Relaxed structures from a DFT study of the aqueous cleavage of the Si-O bond of Si(OSiH3)2F-OSiH3 (a cluster model of SiO2) by two HF; 3 further explicit waters, its parts already together

They can include metastable forms and fragments. Learned potentials proposed many of the starting structures.

The reactants' complex (3 F, 17 H, 6 O and 4 Si atoms, singlet), relaxed in B3LYP-D4 in a continuum of water:
30
pbc="F F F"
F 3.063 0.413 -1.39
Si 1.653 0.134 -0.67
O 0.495 0.381 -1.778
Si -0.106 -0.271 -3.193
O 1.663 -1.392 -0.185
Si 1.68 -2.609 0.933
O 1.479 1.185 0.517
Si 1.873 2.245 1.719
F -1.361 1.707 1.99
F -3.287 0.535 -1.278
O -2.201 -1.693 -0.077
O -0.87 -0.632 1.955
O -1.581 2.122 -0.653
H 1.015 -0.491 -4.135
H -1.07 0.706 -3.738
H -0.774 -1.555 -2.884
H 1.958 -2.055 2.277
H 0.376 -3.304 0.911
H 2.755 -3.551 0.545
H 3.328 2.522 1.644
H 1.115 3.497 1.516
H 1.547 1.636 3.025
H -1.157 0.683 2
H -2.579 1.23 -1.014
H -1.626 -2.146 -0.713
H -2.612 -0.956 -0.578
H -1.364 -1.056 1.192
H -1.176 -1.082 2.757
H -1.479 2.057 0.326
H -0.759 1.741 -1.019

The products' complex (3 F, 17 H, 6 O and 4 Si atoms, singlet), relaxed in B3LYP-D4 in a continuum of water:
30
pbc="F F F"
F -0.506 2.986 0.972
Si -0.662 1.279 0.999
O -1.186 1.272 -0.584
Si -1.501 2.508 -1.656
O 0.977 1.118 1.318
Si 2.121 2.307 1.605
O -0.973 -1.137 -1.824
Si -2.026 -2.32 -1.315
F -0.872 -0.403 1.078
F -1.716 1.437 2.239
O 0.319 -2.682 2.065
O 2.068 -1.251 0.845
O 1.702 -1.616 -1.627
H -0.271 3.276 -1.955
H -1.983 1.848 -2.89
H -2.553 3.405 -1.127
H 2.307 3.163 0.413
H 1.748 3.119 2.783
H 3.374 1.568 1.882
H -3.262 -1.705 -0.776
H -1.404 -3.181 -0.279
H -2.341 -3.151 -2.501
H 0.042 -3.472 1.573
H -0.366 -2.012 1.87
H 0.74 -1.428 -1.782
H 1.663 -0.353 1.048
H 1.948 -1.399 -0.182
H 1.464 -1.926 1.324
H 2.187 -0.978 -2.173
H -1.038 -0.274 -1.344

An intermediate (3 F, 17 H, 6 O and 4 Si atoms, singlet), relaxed in B3LYP-D4 in a continuum of water:
30
pbc="F F F"
F 0.512 -1.188 -1.248
Si -0.495 -1.015 0.094
O -1.671 -0.302 -0.869
Si -3.199 0.239 -0.494
O -0.491 -2.65 0.361
Si -1.186 -3.642 1.479
O 0.659 -0.019 0.822
Si 0.638 0.694 2.333
F -1.522 -0.779 1.491
F 1.398 1.518 -2.958
O 2.55 0.781 -0.797
O 3.644 2.792 0.333
O -0.716 0.493 -3.278
H -3.771 0.716 -1.776
H -3.154 1.367 0.464
H -4.039 -0.856 0.039
H -0.71 -3.332 2.848
H -0.778 -5.025 1.131
H -2.666 -3.554 1.438
H 1.932 1.41 2.434
H -0.466 1.671 2.456
H 0.559 -0.326 3.401
H 2.102 1.082 -1.648
H 0.435 1.069 -3.099
H 1.826 0.431 -0.176
H 3.001 1.593 -0.349
H 3.423 2.775 1.28
H 4.614 2.761 0.3
H -1.062 0.164 -2.404
H -1.368 1.133 -3.608

An intermediate (3 F, 17 H, 6 O and 4 Si atoms, singlet), relaxed in B3LYP-D4 in a continuum of water:
30
pbc="F F F"
F 1.25 -0.608 1.072
Si 0.065 -0.752 -0.025
O -1.146 0.361 0.064
Si -1.859 1.425 -0.999
O 0.191 -1.767 -1.301
Si -0.31 -3.278 -1.759
O 1.085 0.456 -1.09
Si 1.759 0.117 -2.61
F -0.737 -1.873 0.952
F 0.851 2.414 2.674
O -1.187 1.166 2.801
O -0.91 -1.361 3.704
O 1.785 2.529 0.145
H -1.14 2.718 -0.981
H -3.252 1.616 -0.541
H -1.836 0.85 -2.363
H 0.292 -4.304 -0.877
H 0.153 -3.47 -3.15
H -1.787 -3.363 -1.698
H 2.502 1.351 -2.95
H 0.683 -0.122 -3.588
H 2.685 -1.029 -2.517
H -0.813 -1.718 2.799
H 1.382 3.314 -0.26
H -1.374 0.914 1.873
H -0.03 1.858 2.749
H -1.058 0.292 3.261
H -0.07 -1.567 4.144
H 1.439 2.503 1.069
H 1.386 1.33 -0.593
